Relaxed structures from a DFT study of the gas-phase ligand exchange Ni(CH2CHCH2)2 + AlH3 → NiH(CH2CHCH2) + AlH2(CH2CHCH2)

They can include metastable forms and fragments. Learned potentials proposed many of the starting structures.

A free molecule (3 C, 6 H and 1 Ni atoms, singlet), relaxed in ωB97X-D3(BJ):
10
pbc="F F F"
Ni -0.273 -1.167 -0.492
C 1.057 -0.085 0.364
H 1.682 0.285 -0.459
H 1.613 -0.483 1.217
C -0.232 0.503 0.588
H -0.682 0.445 1.587
C -1.048 0.775 -0.506
H -2.1 1.037 -0.356
H -0.61 1.064 -1.471
H 0.594 -2.375 -0.472

A free molecule (3 C, 6 H and 1 Ni atoms, triplet), relaxed in ωB97X-D3(BJ):
10
pbc="F F F"
Ni -0.053 1.36 -0.073
C 0.218 -0.496 -1.125
H 1.02 -0.652 -1.849
H -0.806 -0.567 -1.513
C 0.463 -0.642 0.252
H 1.507 -0.779 0.567
C -0.468 -0.281 1.242
H -0.188 -0.303 2.298
H -1.543 -0.343 1.025
H -0.15 2.701 -0.824

The products' complex (1 Al, 6 C, 13 H and 1 Ni atoms, singlet), relaxed in ωB97X-D3(BJ):
21
pbc="F F F"
Ni -0.242 -0.859 0.561
C 0.818 0.33 -2.512
H -0.028 0.614 -3.162
H 1.713 0.244 -3.147
C 1.01 1.322 -1.409
H 2.029 1.4 -1.007
C 0.051 2.051 -0.82
H 0.28 2.724 0.012
H -0.988 2.016 -1.165
C -1.808 -0.407 1.722
H -2.587 0.286 1.396
H -2.145 -1.422 1.966
C -0.615 0.094 2.276
H -0.432 1.175 2.245
C 0.483 -0.775 2.425
H 1.472 -0.367 2.647
H 0.322 -1.819 2.72
Al 0.343 -1.369 -1.633
H 1.103 -1.408 -0.035
H 0.354 -2.779 -2.363
H -1.133 -1.05 -0.717

An intermediate (1 Al, 6 C, 13 H and 1 Ni atoms, singlet), relaxed in ωB97X-D3(BJ):
21
pbc="F F F"
Ni 0.404 -0.454 0.225
C -0.279 1.998 -1.33
H 0.56 2.42 -1.904
H -1.183 2.611 -1.445
C 0.074 1.76 0.072
H -0.73 1.871 0.812
C 1.321 1.405 0.545
H 2.187 1.445 -0.123
H 1.52 1.41 1.619
C -0.076 -2.39 0.292
H -0.61 -2.864 -0.534
H 0.914 -2.803 0.526
C -0.792 -1.681 1.275
H -1.864 -1.508 1.128
C -0.068 -0.849 2.146
H -0.593 -0.131 2.782
H 0.924 -1.16 2.498
Al -0.55 0.135 -2.092
H -0.084 -0.043 -3.607
H -1.919 -0.563 -1.628
H 0.841 -0.61 -1.258

An intermediate (1 Al, 6 C, 13 H and 1 Ni atoms, singlet), relaxed in ωB97X-D3(BJ):
21
pbc="F F F"
Ni -0.168 -0.783 -0.372
C 0.476 2.211 1.632
H -0.484 2.654 1.345
H 0.847 2.428 2.637
C 1.169 1.439 0.789
H 2.129 1.025 1.125
C 0.756 1.055 -0.601
H -0.104 1.637 -0.959
H 1.568 1.43 -1.28
C -1.253 -2.343 0.227
H -1.303 -3.269 -0.349
H -0.872 -2.442 1.252
C -2.099 -1.263 -0.103
H -2.702 -1.319 -1.018
C -1.838 -0.01 0.469
H -2.336 0.883 0.081
H -1.457 0.063 1.494
Al 1.837 -0.533 -1.547
H 3.28 -0.541 -0.884
H 1.656 -0.508 -3.124
H 0.897 -1.815 -0.813
